Relaxed structures from a DFT study of the reaction O-H* + ZrCp(NMe2)3 → O-Zr(C5H5)(NMe2)2* + HNMe2 (first ligand exchange) on hydroxylated hexagonal La2O3(0001), with 10.0 OH per nm²

They can include metastable forms and reference structures, such as a clean host or a free molecule. Learned potentials proposed many of the starting structures, and made any amorphous part.

A slab (C11H35La36N3O60Zr), relaxed in r2SCAN+rVV10 with the first 45 atoms held:
146
Lattice="11.7859 0 0 -5.893 10.2069 0 0 0 30" pbc="T T F"
O 1.963 1.134 6
O 5.891 1.134 6
O 9.82 1.134 6
O -0.001 4.536 6
O 3.927 4.536 6
O 7.856 4.536 6
O -1.966 7.938 6
O 1.963 7.938 6
O 5.891 7.938 6
La -0.001 2.267 6.603
La 3.928 2.267 6.603
La 7.856 2.267 6.603
La -1.965 5.67 6.603
La 1.963 5.67 6.603
La 5.892 5.67 6.603
La -3.93 9.072 6.603
La -0.001 9.072 6.603
La 3.928 9.072 6.603
O 3.926 0 8.106
O 7.855 0 8.106
O 11.784 0 8.106
O 1.962 3.402 8.106
O 5.891 3.402 8.106
O 9.82 3.402 8.106
O -0.002 6.805 8.106
O 3.926 6.805 8.106
O 7.855 6.805 8.106
La 1.96 1.131 9.585
La 5.888 1.131 9.585
La 9.817 1.131 9.585
La -0.005 4.533 9.585
La 3.924 4.533 9.585
La 7.853 4.533 9.585
La -1.969 7.936 9.585
La 1.96 7.936 9.585
La 5.888 7.936 9.585
O -0.004 2.265 10.241
O 3.924 2.265 10.241
O 7.853 2.265 10.241
O -1.968 5.668 10.241
O 1.96 5.668 10.241
O 5.889 5.668 10.241
O -3.933 9.07 10.241
O -0.004 9.07 10.241
O 3.924 9.07 10.241
O 5.872 1.063 12.008
O 1.878 1.152 12.043
O 9.893 1.188 12.034
O 5.899 7.93 11.956
O 3.968 4.57 12.107
O 7.78 4.56 12.086
O -1.895 7.868 12.108
O 1.94 7.918 12.144
O -0.005 4.551 12.234
La 3.886 2.221 12.68
La 7.851 2.207 12.699
La -2.063 5.627 12.745
La 2.034 5.646 12.75
La 5.883 5.777 12.729
La -3.937 9.047 12.715
La -0.005 9.095 12.671
La 3.998 9.119 12.737
La -0.01 2.26 12.8
O 5.797 2.777 14.237
O -5.676 9.876 14.22
O 3.653 0.129 14.348
O 2.406 3.191 14.313
O 9.194 3.243 14.339
O -3.993 7.059 14.28
O 4.077 7.28 14.265
O 8.193 0.225 14.391
H 5.87 3.654 14.696
O 0.034 8.746 15.013
O -1.564 5.816 15.125
O 1.736 5.836 15.127
O 5.836 5.185 15.26
O -0.107 2.362 15.469
La 1.844 1.124 15.576
La 5.909 7.771 15.737
La 5.785 0.822 15.838
La 3.672 4.584 15.845
La 8.091 4.749 15.782
La 2.132 8.066 15.832
La 9.563 1.44 15.938
La -1.944 7.973 15.952
La 0.047 4.626 16.189
O 7.337 2.556 16.691
O 4.475 9.505 16.746
O 3.804 2.245 16.77
O -4.045 9.269 16.801
O 3.916 6.735 17.117
O 0.123 6.913 17.245
O -3.814 6.63 17.334
O 1.722 10.003 17.312
O -1.934 3.689 17.387
H 7.42 2.436 17.644
H -4.036 8.812 17.649
H 4.091 9.297 17.606
O -1.158 9.686 17.561
H 3.577 2.247 17.726
H 5.699 4.046 17.711
O 2.147 4.567 17.975
H 2.025 5.529 18.028
H -1.895 10.123 17.997
H 0.909 2.653 18.128
H 3.704 6.691 18.066
H 0.03 7.307 18.117
H 1.141 9.847 18.067
H 1.325 0.922 18.324
H 9.625 3.736 18.32
H 7.945 6.386 18.264
C 1.233 1.895 18.842
C 5.585 4.129 18.782
H 5.683 6.308 19.124
H 5.395 1.997 19.401
N 2.466 2.278 19.487
C 5.61 5.315 19.539
H 0.398 1.752 19.553
H 3.195 0.284 19.704
C 5.458 3.04 19.678
H 1.019 7.623 19.766
H 3.168 8.507 19.831
Zr 3.201 4.292 19.921
H 0.723 5.873 19.864
N 2.764 6.435 19.996
C 1.354 6.683 20.242
C 2.899 1.16 20.309
H 4.563 7.515 20.285
C 3.486 7.62 20.409
H 3.746 1.422 20.942
C 5.497 4.971 20.904
H 2.1 0.805 20.977
C 5.41 3.562 20.991
H 1.14 6.786 21.318
H 0.955 2.534 21.481
H 3.302 7.873 21.468
H 5.475 5.659 21.735
N 2.279 4.133 21.787
H 5.31 2.992 21.903
C 1.354 3.143 22.288
H 3.263 5.852 22.502
H 0.505 3.63 22.792
C 2.66 5.021 22.868
H 1.815 2.47 23.031
H 1.777 5.446 23.369
H 3.24 4.495 23.645

A slab (C11H35La36N3O60Zr), relaxed in r2SCAN+rVV10 with the first 45 atoms held:
146
Lattice="11.7859 0 0 -5.893 10.2069 0 0 0 30" pbc="T T F"
O 1.963 1.134 6
O 5.891 1.134 6
O 9.82 1.134 6
O -0.001 4.536 6
O 3.927 4.536 6
O 7.856 4.536 6
O -1.966 7.938 6
O 1.963 7.938 6
O 5.891 7.938 6
La -0.001 2.267 6.603
La 3.928 2.267 6.603
La 7.856 2.267 6.603
La -1.965 5.67 6.603
La 1.963 5.67 6.603
La 5.892 5.67 6.603
La -3.93 9.072 6.603
La -0.001 9.072 6.603
La 3.928 9.072 6.603
O 3.926 0 8.106
O 7.855 0 8.106
O 11.784 0 8.106
O 1.962 3.402 8.106
O 5.891 3.402 8.106
O 9.82 3.402 8.106
O -0.002 6.805 8.106
O 3.926 6.805 8.106
O 7.855 6.805 8.106
La 1.96 1.131 9.585
La 5.888 1.131 9.585
La 9.817 1.131 9.585
La -0.005 4.533 9.585
La 3.924 4.533 9.585
La 7.853 4.533 9.585
La -1.969 7.936 9.585
La 1.96 7.936 9.585
La 5.888 7.936 9.585
O -0.004 2.265 10.241
O 3.924 2.265 10.241
O 7.853 2.265 10.241
O -1.968 5.668 10.241
O 1.96 5.668 10.241
O 5.889 5.668 10.241
O -3.933 9.07 10.241
O -0.004 9.07 10.241
O 3.924 9.07 10.241
O 5.872 1.061 12.005
O 9.889 1.181 12.033
O 5.899 7.931 11.955
O 1.88 1.157 12.051
O 3.972 4.574 12.103
O 7.776 4.553 12.091
O -1.894 7.872 12.111
O 1.941 7.918 12.147
O -0.008 4.554 12.23
La 3.892 2.228 12.676
La 7.849 2.2 12.698
La -2.067 5.629 12.736
La 2.034 5.642 12.749
La 5.885 5.782 12.733
La -3.94 9.049 12.711
La -0.003 9.095 12.68
La 4 9.113 12.744
La -0.018 2.263 12.793
O 5.8 2.758 14.244
O -5.668 9.871 14.224
O 3.672 0.133 14.348
O 2.398 3.234 14.291
O 9.202 3.226 14.329
O -3.996 7.064 14.27
O 4.08 7.282 14.287
O 8.213 0.197 14.407
H 5.866 3.635 14.702
O 0.043 8.744 15.029
O -1.564 5.815 15.105
O 1.732 5.869 15.13
O 5.836 5.179 15.257
O -0.109 2.362 15.445
La 1.847 1.144 15.549
La 3.668 4.608 15.839
La 8.092 4.732 15.769
La 5.934 7.77 15.764
La 2.14 8.08 15.837
La 5.748 0.819 15.872
La 9.57 1.429 15.934
La -1.975 7.969 15.928
La 0.048 4.623 16.156
O 3.803 2.265 16.726
O 7.335 2.55 16.688
O -4.068 9.276 16.76
O 4.487 9.501 16.763
O 3.912 6.742 17.148
O 7.984 6.579 17.291
O 0.062 6.914 17.272
O 1.704 10.021 17.343
O -1.921 3.672 17.373
H 7.414 2.479 17.647
H 4.158 9.245 17.632
O -1.286 9.686 17.564
H 3.572 2.193 17.676
H 5.675 4.058 17.702
H -3.807 9.192 17.682
O 2.127 4.555 17.96
H 2.04 5.519 18.034
H -0.535 9.257 17.993
H 3.712 6.667 18.096
H 1.199 0.978 18.232
H 0.783 2.718 18.208
H 0.033 7.01 18.227
H -2.154 3.776 18.3
H 7.965 6.566 18.252
H 1.605 10.047 18.299
C 1.149 1.905 18.834
C 5.553 4.091 18.774
H 5.672 6.251 19.21
H 5.331 1.936 19.299
H 3.275 0.287 19.415
N 2.415 2.232 19.441
H 0.358 1.697 19.58
C 5.413 2.965 19.622
C 5.583 5.243 19.582
H 0.96 7.529 19.807
Zr 3.168 4.206 19.911
H 0.684 5.769 19.909
H 3.131 8.425 19.865
N 2.715 6.354 20.033
C 2.902 1.039 20.128
C 1.306 6.59 20.281
H 4.509 7.428 20.358
C 3.43 7.537 20.456
H 2.108 0.569 20.73
H 3.712 1.275 20.819
C 5.458 4.842 20.93
C 5.362 3.431 20.956
H 1.089 6.691 21.356
H 1.082 2.301 21.526
H 3.222 7.8 21.509
H 5.246 2.824 21.842
N 2.263 4.015 21.788
H 5.432 5.494 21.79
C 1.465 2.935 22.321
H 3.149 5.79 22.495
H 0.605 3.331 22.883
C 2.624 4.911 22.869
H 2.03 2.298 23.024
H 1.735 5.259 23.416
H 3.275 4.417 23.611

A slab (C11H35La36N3O60Zr), relaxed in r2SCAN+rVV10 with the first 45 atoms held:
146
Lattice="11.7859 0 0 -5.893 10.2069 0 0 0 30" pbc="T T F"
O 1.963 1.134 6
O 5.891 1.134 6
O 9.82 1.134 6
O -0.001 4.536 6
O 3.927 4.536 6
O 7.856 4.536 6
O -1.966 7.938 6
O 1.963 7.938 6
O 5.891 7.938 6
La -0.001 2.267 6.603
La 3.928 2.267 6.603
La 7.856 2.267 6.603
La -1.965 5.67 6.603
La 1.963 5.67 6.603
La 5.892 5.67 6.603
La -3.93 9.072 6.603
La -0.001 9.072 6.603
La 3.928 9.072 6.603
O 3.926 0 8.106
O 7.855 0 8.106
O 11.784 0 8.106
O 1.962 3.402 8.106
O 5.891 3.402 8.106
O 9.82 3.402 8.106
O -0.002 6.805 8.106
O 3.926 6.805 8.106
O 7.855 6.805 8.106
La 1.96 1.131 9.585
La 5.888 1.131 9.585
La 9.817 1.131 9.585
La -0.005 4.533 9.585
La 3.924 4.533 9.585
La 7.853 4.533 9.585
La -1.969 7.936 9.585
La 1.96 7.936 9.585
La 5.888 7.936 9.585
O -0.004 2.265 10.241
O 3.924 2.265 10.241
O 7.853 2.265 10.241
O -1.968 5.668 10.241
O 1.96 5.668 10.241
O 5.889 5.668 10.241
O -3.933 9.07 10.241
O -0.004 9.07 10.241
O 3.924 9.07 10.241
O 5.871 1.058 12.003
O 1.888 1.154 12.04
O 9.888 1.199 12.029
O 5.897 7.935 11.955
O 3.965 4.567 12.106
O 7.779 4.558 12.087
O -1.892 7.865 12.122
O 1.935 7.913 12.14
O -0.003 4.555 12.244
La 3.892 2.22 12.674
La 7.845 2.203 12.699
La -2.064 5.621 12.744
La 5.879 5.781 12.718
La -3.944 9.051 12.707
La 0.002 9.093 12.68
La 3.993 9.128 12.739
La -0.008 2.253 12.797
La 2.039 5.648 12.765
O -5.689 9.928 14.18
O 5.796 2.738 14.252
O 2.419 3.183 14.308
O -3.993 7.066 14.281
O 4.058 7.29 14.252
O 3.649 0.087 14.365
O 8.201 0.235 14.386
O 9.173 3.239 14.353
H 5.863 3.634 14.675
O 0.058 8.741 15.032
O -1.579 5.819 15.141
O 5.823 5.163 15.2
O 1.747 5.816 15.167
O -0.115 2.392 15.483
La 1.829 1.132 15.559
La 5.896 7.738 15.735
La 8.067 4.742 15.785
La 5.772 0.821 15.87
La 9.552 1.444 15.931
La 3.683 4.55 15.863
La -1.976 7.992 15.888
La 2.155 8.045 15.872
La 0.024 4.646 16.222
O 7.274 2.605 16.745
O 4.472 9.489 16.717
O 3.792 2.235 16.787
O -4.062 9.256 16.762
O 4 6.657 17.07
O 7.938 6.608 17.326
O 0.184 6.923 17.316
O 1.747 10.071 17.299
O -1.954 3.672 17.404
H -4.045 8.848 17.633
H 4.143 9.306 17.605
O -1.14 9.6 17.576
H 3.497 2.21 17.741
H 7.433 2.398 17.672
H 0.888 2.573 18.021
H 1.871 5.599 18.045
H -0.058 7.547 18.01
O 2.022 4.64 18.1
H 3.935 6.485 18.053
H 1.221 9.898 18.089
H -1.8 10.058 18.105
H 1.304 0.844 18.217
H 9.584 3.738 18.33
H 7.907 6.527 18.283
H 4.911 3.867 18.573
C 1.246 1.822 18.728
H 3.045 8.277 18.981
N 2.514 2.204 19.306
H 5.711 2.465 19.272
H 1.682 7.204 19.318
H 0.433 1.688 19.469
C 5.464 3.524 19.46
H 6.406 4.098 19.476
H 2.967 0.149 19.592
C 2.675 7.497 19.673
H 5.245 7.667 19.742
N 3.575 6.367 19.755
C 2.965 1.107 20.142
Zr 2.803 4.286 20.111
C 4.818 6.834 20.334
H 5.559 6.036 20.374
H 3.974 1.286 20.515
H -0.246 4.91 20.643
H 2.542 8.007 20.643
N 4.694 3.703 20.667
H 2.313 0.93 21.018
C 0.597 4.661 21.274
H 0.53 2.434 21.364
H 4.691 7.223 21.361
C 1.005 3.359 21.651
H 5.82 2.326 21.805
C 5.47 3.371 21.832
H 1.437 6.656 21.789
H 6.369 4.003 21.908
C 1.486 5.583 21.875
C 2.154 3.479 22.459
C 2.455 4.855 22.593
H 4.888 3.508 22.742
H 2.714 2.657 22.878
H 3.286 5.28 23.135

A slab (C11H35La36N3O60Zr), relaxed in r2SCAN+rVV10 with the first 45 atoms held:
146
Lattice="11.7859 0 0 -5.893 10.2069 0 0 0 30" pbc="T T F"
O 1.963 1.134 6
O 5.892 1.134 6
O 9.82 1.134 6
O -0.001 4.536 6
O 3.927 4.536 6
O 7.856 4.536 6
O -1.966 7.938 6
O 1.963 7.938 6
O 5.892 7.938 6
La -0.001 2.267 6.603
La 3.928 2.267 6.603
La 7.856 2.267 6.603
La -1.965 5.67 6.603
La 1.963 5.67 6.603
La 5.892 5.67 6.603
La -3.93 9.072 6.603
La -0.001 9.072 6.603
La 3.928 9.072 6.603
O 3.926 0 8.106
O 7.855 0 8.106
O 11.784 0 8.106
O 1.962 3.402 8.106
O 5.891 3.402 8.106
O 9.82 3.402 8.106
O -0.002 6.805 8.106
O 3.926 6.805 8.106
O 7.855 6.805 8.106
La 1.96 1.131 9.585
La 5.888 1.131 9.585
La 9.817 1.131 9.585
La -0.005 4.533 9.585
La 3.924 4.533 9.585
La 7.853 4.533 9.585
La -1.969 7.936 9.585
La 1.96 7.936 9.585
La 5.888 7.936 9.585
O -0.004 2.265 10.241
O 3.924 2.265 10.241
O 7.853 2.265 10.241
O -1.968 5.668 10.241
O 1.96 5.668 10.241
O 5.889 5.668 10.241
O -3.933 9.07 10.241
O -0.004 9.07 10.241
O 3.924 9.07 10.241
O 5.886 1.043 12.012
O 1.892 1.163 12.041
O 9.887 1.174 12.045
O 5.89 7.935 11.962
O 3.988 4.57 12.102
O 7.787 4.576 12.088
O -1.932 7.892 12.135
O 1.933 7.894 12.126
O -0.009 4.562 12.241
La 3.915 2.213 12.675
La 7.856 2.22 12.679
La 2.042 5.635 12.74
La 5.889 5.787 12.739
La 0.003 9.067 12.659
La 3.981 9.102 12.75
La 0 2.25 12.795
La -2.059 5.633 12.752
La -3.985 9.092 12.757
O 5.871 2.772 14.211
O 5.909 9.88 14.235
O 2.509 3.209 14.302
O 9.216 3.247 14.323
O -4.058 7.219 14.335
O 4.05 7.223 14.319
O 3.622 0.191 14.44
O 8.148 0.194 14.391
H 5.894 3.644 14.683
O 0.002 8.679 14.997
O -1.717 5.847 15.134
O 1.681 5.832 15.109
O 5.897 5.184 15.247
O -0.036 2.386 15.331
La 5.894 0.77 15.762
La 1.998 1.379 15.762
La 9.722 1.371 15.778
La 3.689 4.641 15.806
La 8.083 4.67 15.843
La 5.881 7.827 15.766
La -2.053 8.021 15.908
La 2.076 8.001 15.89
La -0.014 4.654 16.18
O 4.226 2.318 16.742
O 7.525 2.383 16.702
O 4.295 9.432 16.827
O -4.142 9.428 16.877
O 3.835 6.613 17.231
O 1.889 3.641 17.325
O 7.901 6.651 17.309
O -0.001 6.896 17.285
O -1.858 3.583 17.415
O 1.582 9.84 17.464
H 7.623 1.998 17.582
H 3.789 9.347 17.645
O -1.191 9.664 17.57
H 4.138 2.464 17.692
H -4.118 9.01 17.743
H 6.132 3.871 17.938
H 0.796 9.664 18.004
H -1.916 10.142 17.982
H -0.116 7.433 18.075
H 3.708 6.424 18.172
H 9.546 3.471 18.289
H 2.023 3.559 18.285
H 7.96 6.583 18.266
H 5.531 5.301 18.792
C 5.984 4.318 18.931
H 1.371 1.407 18.959
H 5.859 1.598 19.018
H 2.084 7.594 19.27
H 6.984 4.456 19.378
H 3.069 1.377 19.476
H 1.292 6.051 19.544
H -0.058 3.327 19.693
C 2.054 1.63 19.794
N 5.15 3.458 19.755
H 4.431 7.854 19.776
C 5.771 2.163 19.957
C 1.989 6.765 19.986
N 1.972 3.023 20.186
N 3.28 6.146 20.237
H 6.785 2.261 20.378
H 1.779 0.954 20.62
H 5.183 1.547 20.643
C 0.615 3.373 20.563
C 4.272 7.142 20.599
Zr 3.562 4.185 20.849
H 5.238 6.675 20.812
H 1.546 7.183 20.905
H 0.567 4.392 20.957
H 0.217 2.695 21.335
H 3.974 7.722 21.487
H 5.792 2.893 22.778
C 4.868 3.429 22.933
H 3.344 1.804 22.984
C 3.582 2.857 23.043
H 5.541 5.55 23.014
C 4.735 4.832 23.054
C 2.652 3.909 23.234
C 3.365 5.127 23.245
H 1.585 3.795 23.349
H 2.939 6.113 23.363

A slab (C9H28La36N2O60Zr), relaxed in r2SCAN+rVV10 with the first 45 atoms held:
136
Lattice="11.7859 0 0 -5.893 10.2069 0 0 0 30" pbc="T T F"
O 1.963 1.134 6
O 5.891 1.134 6
O 9.82 1.134 6
O -0.001 4.536 6
O 3.927 4.536 6
O 7.856 4.536 6
O -1.966 7.938 6
O 1.963 7.938 6
O 5.891 7.938 6
La -0.001 2.267 6.603
La 3.928 2.267 6.603
La 7.856 2.267 6.603
La -1.965 5.67 6.603
La 1.963 5.67 6.603
La 5.892 5.67 6.603
La -3.93 9.072 6.603
La -0.001 9.072 6.603
La 3.928 9.072 6.603
O 3.926 0 8.106
O 7.855 0 8.106
O 11.784 0 8.106
O 1.962 3.402 8.106
O 5.891 3.402 8.106
O 9.82 3.402 8.106
O -0.002 6.805 8.106
O 3.926 6.805 8.106
O 7.855 6.805 8.106
La 1.96 1.131 9.585
La 5.888 1.131 9.585
La 9.817 1.131 9.585
La -0.005 4.533 9.585
La 3.924 4.533 9.585
La 7.853 4.533 9.585
La -1.969 7.936 9.585
La 1.96 7.936 9.585
La 5.888 7.936 9.585
O -0.004 2.265 10.241
O 3.924 2.265 10.241
O 7.853 2.265 10.241
O -1.968 5.668 10.241
O 1.96 5.668 10.241
O 5.889 5.668 10.241
O -3.933 9.07 10.241
O -0.004 9.07 10.241
O 3.924 9.07 10.241
O 5.889 1.048 12.019
O 1.889 1.169 12.035
O 9.893 1.172 12.039
O 5.892 7.929 11.959
O 3.986 4.57 12.099
O 7.801 4.57 12.09
O -1.939 7.898 12.131
O 1.918 7.895 12.115
O -0.013 4.555 12.257
La 3.909 2.216 12.683
La 7.87 2.218 12.673
La 2.039 5.641 12.729
La 5.895 5.779 12.729
La -0.005 9.07 12.654
La 3.976 9.096 12.741
La 0.006 2.238 12.818
La -2.059 5.641 12.759
La -3.994 9.101 12.759
O 5.909 2.808 14.186
O 5.834 9.894 14.196
O 2.51 3.225 14.315
O 9.268 3.212 14.326
O -4.053 7.217 14.307
O 4.033 7.162 14.285
O 3.613 0.233 14.425
O 8.147 0.175 14.396
H 5.894 3.666 14.681
O -0.03 8.696 14.997
O 1.643 5.87 15.097
O -1.726 5.826 15.153
O 5.905 5.198 15.262
O 0.034 2.365 15.421
La 5.894 0.798 15.732
La 5.871 7.789 15.738
La 9.77 1.352 15.758
La 3.679 4.705 15.755
La 2.082 1.387 15.853
La 8.083 4.62 15.864
La -2.069 8.012 15.923
La 2.043 8.036 15.882
La -0.008 4.661 16.171
O 4.257 2.409 16.665
O -4.192 9.341 16.711
O 7.555 2.356 16.754
O 4.245 9.389 16.808
O 3.843 6.627 17.237
O 7.898 6.598 17.3
O 0 6.924 17.285
O -1.839 3.607 17.42
O 1.969 3.838 17.46
O -1.307 9.778 17.499
O 1.527 9.854 17.468
H 7.619 1.82 17.558
H 4.39 2.473 17.628
H -4.078 9.144 17.646
H 3.76 9.35 17.641
H 3.996 0.096 18.047
H 0.736 9.664 17.994
H 9.498 3.41 18.246
H 5.218 4.82 18.212
H 3.862 6.785 18.183
H -0.099 7.327 18.152
H 0.064 0.302 18.273
H 7.927 6.586 18.26
H -0.125 2.064 18.372
H 6.398 3.647 18.816
C 0.267 1.184 18.898
C 5.492 4.214 19.079
N 1.69 1.332 19.18
Zr 2.333 3.349 19.262
H -0.485 4.846 19.375
H 1.659 6.439 19.422
N 4.413 3.338 19.485
H -3.979 9.457 19.529
H -0.326 1.071 19.822
H 5.763 4.916 19.886
C 2.15 0.225 19.991
H 3.232 0.253 20.134
C 0.351 4.76 20.058
C 1.482 5.61 20.093
H 5.546 1.865 20.512
C 4.767 2.62 20.695
H 1.671 0.207 20.985
H 3.903 2.082 21.106
C 0.519 3.771 21.054
C 2.345 5.15 21.116
H -0.173 2.974 21.282
H 3.297 5.582 21.389
H 5.128 3.298 21.484
C 1.748 4.015 21.712
H 2.16 3.431 22.522

A slab (C9H28La36N2O60Zr), relaxed in r2SCAN+rVV10 with the first 45 atoms held:
136
Lattice="11.7859 0 0 -5.893 10.2069 0 0 0 30" pbc="T T F"
O 1.963 1.134 6
O 5.891 1.134 6
O 9.82 1.134 6
O -0.001 4.536 6
O 3.927 4.536 6
O 7.856 4.536 6
O -1.966 7.938 6
O 1.963 7.938 6
O 5.891 7.938 6
La -0.001 2.267 6.603
La 3.928 2.267 6.603
La 7.856 2.267 6.603
La -1.965 5.67 6.603
La 1.963 5.67 6.603
La 5.892 5.67 6.603
La -3.93 9.072 6.603
La -0.001 9.072 6.603
La 3.928 9.072 6.603
O 3.926 0 8.106
O 7.855 0 8.106
O 11.784 0 8.106
O 1.962 3.402 8.106
O 5.891 3.402 8.106
O 9.82 3.402 8.106
O -0.002 6.805 8.106
O 3.926 6.805 8.106
O 7.855 6.805 8.106
La 1.96 1.131 9.585
La 5.888 1.131 9.585
La 9.817 1.131 9.585
La -0.005 4.533 9.585
La 3.924 4.533 9.585
La 7.853 4.533 9.585
La -1.969 7.936 9.585
La 1.96 7.936 9.585
La 5.888 7.936 9.585
O -0.004 2.265 10.241
O 3.924 2.265 10.241
O 7.853 2.265 10.241
O -1.968 5.668 10.241
O 1.96 5.668 10.241
O 5.889 5.668 10.241
O -3.933 9.07 10.241
O -0.004 9.07 10.241
O 3.924 9.07 10.241
O 5.89 1.048 12.019
O 1.889 1.17 12.035
O 9.892 1.172 12.038
O 5.892 7.93 11.96
O 3.988 4.57 12.099
O 7.802 4.571 12.092
O -1.94 7.898 12.132
O 1.917 7.893 12.116
O -0.014 4.555 12.256
La 3.91 2.216 12.683
La 7.87 2.219 12.673
La 2.039 5.64 12.729
La 5.895 5.779 12.729
La -0.005 9.07 12.654
La 3.974 9.095 12.741
La 0.006 2.238 12.817
La -2.059 5.641 12.76
La -3.995 9.103 12.759
O 5.913 2.807 14.186
O 5.822 9.901 14.197
O 2.515 3.227 14.316
O 9.27 3.21 14.325
O -4.053 7.23 14.311
O 4.033 7.159 14.288
O 3.615 0.236 14.424
O 8.149 0.169 14.395
H 5.896 3.665 14.68
O -0.032 8.694 14.997
O 1.641 5.87 15.096
O -1.732 5.823 15.156
O 5.91 5.199 15.26
O 0.041 2.369 15.419
La 5.895 0.797 15.732
La 9.781 1.344 15.749
La 5.871 7.789 15.741
La 3.682 4.71 15.752
La 2.089 1.394 15.857
La 8.084 4.61 15.87
La -2.074 8.012 15.92
La 2.042 8.035 15.881
La -0.009 4.663 16.174
O 4.265 2.414 16.662
O -4.194 9.345 16.71
O 7.566 2.343 16.758
O 4.243 9.387 16.815
O 3.844 6.625 17.239
O 7.891 6.597 17.296
O 0 6.924 17.287
O -1.835 3.607 17.424
O 1.973 3.834 17.457
O -1.312 9.781 17.495
O 1.522 9.849 17.472
H 7.629 1.792 17.552
H 4.4 2.481 17.625
H -4.075 9.155 17.646
H 3.75 9.353 17.644
H 3.994 0.101 18.044
H 0.729 9.657 17.995
H 9.495 3.394 18.241
H 5.232 4.826 18.213
H 3.863 6.793 18.184
H -0.104 7.326 18.154
H 0.064 0.311 18.268
H 7.92 6.591 18.257
H -0.118 2.073 18.374
H 6.408 3.645 18.809
C 0.272 1.19 18.896
C 5.504 4.213 19.075
N 1.697 1.33 19.175
Zr 2.343 3.347 19.259
H -0.479 4.827 19.383
H 1.656 6.431 19.406
N 4.423 3.337 19.473
H -3.994 9.454 19.528
H -0.319 1.075 19.821
H 5.776 4.908 19.888
C 2.149 0.22 19.986
H 3.232 0.235 20.123
C 0.36 4.751 20.062
C 1.488 5.606 20.084
H 5.547 1.852 20.492
C 4.771 2.608 20.678
H 1.676 0.209 20.983
H 3.903 2.071 21.083
C 0.541 3.768 21.063
C 2.359 5.156 21.104
H -0.145 2.968 21.301
H 3.311 5.595 21.367
H 5.133 3.279 21.474
C 1.773 4.022 21.71
H 2.194 3.445 22.521

A slab (C9H28La36N2O60Zr), relaxed in r2SCAN+rVV10 with the first 45 atoms held:
136
Lattice="11.7859 0 0 -5.893 10.2069 0 0 0 30" pbc="T T F"
O 1.963 1.134 6
O 5.891 1.134 6
O 9.82 1.134 6
O -0.001 4.536 6
O 3.927 4.536 6
O 7.856 4.536 6
O -1.966 7.938 6
O 1.963 7.938 6
O 5.891 7.938 6
La -0.001 2.267 6.603
La 3.928 2.267 6.603
La 7.856 2.267 6.603
La -1.965 5.67 6.603
La 1.963 5.67 6.603
La 5.892 5.67 6.603
La -3.93 9.072 6.603
La -0.001 9.072 6.603
La 3.928 9.072 6.603
O 3.926 0 8.106
O 7.855 0 8.106
O 11.784 0 8.106
O 1.962 3.402 8.106
O 5.891 3.402 8.106
O 9.82 3.402 8.106
O -0.002 6.805 8.106
O 3.926 6.805 8.106
O 7.855 6.805 8.106
La 1.96 1.131 9.585
La 5.888 1.131 9.585
La 9.817 1.131 9.585
La -0.005 4.533 9.585
La 3.924 4.533 9.585
La 7.853 4.533 9.585
La -1.969 7.936 9.585
La 1.96 7.936 9.585
La 5.888 7.936 9.585
O -0.004 2.265 10.241
O 3.924 2.265 10.241
O 7.853 2.265 10.241
O -1.968 5.668 10.241
O 1.96 5.668 10.241
O 5.889 5.668 10.241
O -3.933 9.07 10.241
O -0.004 9.07 10.241
O 3.924 9.07 10.241
O 5.876 1.054 12.009
O 1.887 1.161 12.032
O 9.899 1.185 12.039
O 5.885 7.936 11.965
O 3.968 4.576 12.111
O 7.782 4.571 12.091
O -1.908 7.869 12.116
O 1.943 7.908 12.133
O -0.004 4.548 12.229
La 3.899 2.222 12.672
La 7.854 2.213 12.686
La 5.885 5.782 12.736
La -3.954 9.065 12.725
La -0.002 9.079 12.66
La 3.986 9.121 12.742
La 0.002 2.251 12.809
La -2.055 5.622 12.751
La 2.027 5.639 12.753
O 5.842 2.792 14.205
O -5.704 9.938 14.223
O 2.431 3.174 14.298
O 9.207 3.237 14.329
O -4.033 7.117 14.3
O 4.052 7.308 14.316
O 3.635 0.114 14.36
O 8.161 0.234 14.386
H 5.862 3.662 14.68
O 0.037 8.7 14.992
O -1.637 5.83 15.131
O 1.709 5.827 15.134
O 5.831 5.197 15.247
O -0.084 2.383 15.517
La 1.887 1.188 15.621
La 5.843 0.793 15.767
La 3.651 4.578 15.85
La 8.065 4.726 15.785
La 5.896 7.788 15.761
La 9.604 1.438 15.887
La -1.997 7.997 15.905
La 2.115 8.033 15.866
La 0.016 4.668 16.269
O 3.985 2.21 16.686
O 7.365 2.516 16.714
O 4.389 9.475 16.753
O -4.09 9.355 16.879
O 3.92 6.672 17.181
O 7.904 6.641 17.31
O -0.004 6.95 17.289
O -1.964 3.668 17.409
O 1.681 9.964 17.36
O -1.147 9.656 17.543
H 7.488 2.203 17.618
H 3.975 9.347 17.615
H 4.037 2.309 17.659
O 1.998 4.126 17.678
H -4.072 8.841 17.692
H -0.139 7.525 18.049
H 0.992 9.798 18.018
H -1.86 10.146 17.962
H 3.782 6.672 18.133
H 0.068 1.722 18.294
H 9.459 3.626 18.297
H 7.939 6.5 18.26
H 5.952 3.642 18.352
H 4.77 4.882 18.799
H 1.571 6.737 19.089
C 5.28 3.981 19.156
H 5.752 1.388 19.346
C 0.472 1.899 19.282
H 2.106 0.404 19.438
N 4.328 2.946 19.538
Zr 2.35 3.671 19.502
C 1.55 1.218 19.883
H -0.758 3.613 20.005
H 5.906 4.292 20.009
C 5.031 1.8 20.072
C 2.002 6.782 20.091
H 2.767 7.578 20.108
C 0.035 2.901 20.182
H 4.34 0.996 20.325
N 2.561 5.5 20.454
H 1.209 7.103 20.786
H 5.601 2.059 20.979
C 1.761 1.775 21.172
C 0.819 2.806 21.36
C 3.156 5.523 21.773
H 3.971 6.261 21.836
H 2.516 1.468 21.881
H 3.582 4.546 22.025
H 0.727 3.435 22.233
H 2.424 5.782 22.556
